Relaxed crystal structures

TiMo3 (Pm-3n), relaxed in r2SCAN:
{"group": "Pm-3n", "cell": {"a": 5.026}, "sites": [["Mo", "6c", 0.25, 0, 0.5], ["Ti", "2a", 0, 0, 0]]}

ScMo3 (Pm-3n), relaxed in r2SCAN:
{"group": "Pm-3n", "cell": {"a": 5.116}, "sites": [["Mo", "6c", 0.25, 0, 0.5], ["Sc", "2a", 0, 0, 0]]}

LaMo3B3 (Pm-3n), relaxed in r2SCAN:
{"group": "Pm-3n", "cell": {"a": 6.029}, "sites": [["Mo", "6c", 0.25, 0, 0.5], ["B", "6d", 0.25, 0.5, 0], ["La", "2a", 0, 0, 0]]}

BaMo3B3 (Pm-3n), relaxed in r2SCAN:
{"group": "Pm-3n", "cell": {"a": 6.113}, "sites": [["Mo", "6c", 0.25, 0, 0.5], ["B", "6d", 0.25, 0.5, 0], ["Ba", "2a", 0, 0, 0]]}
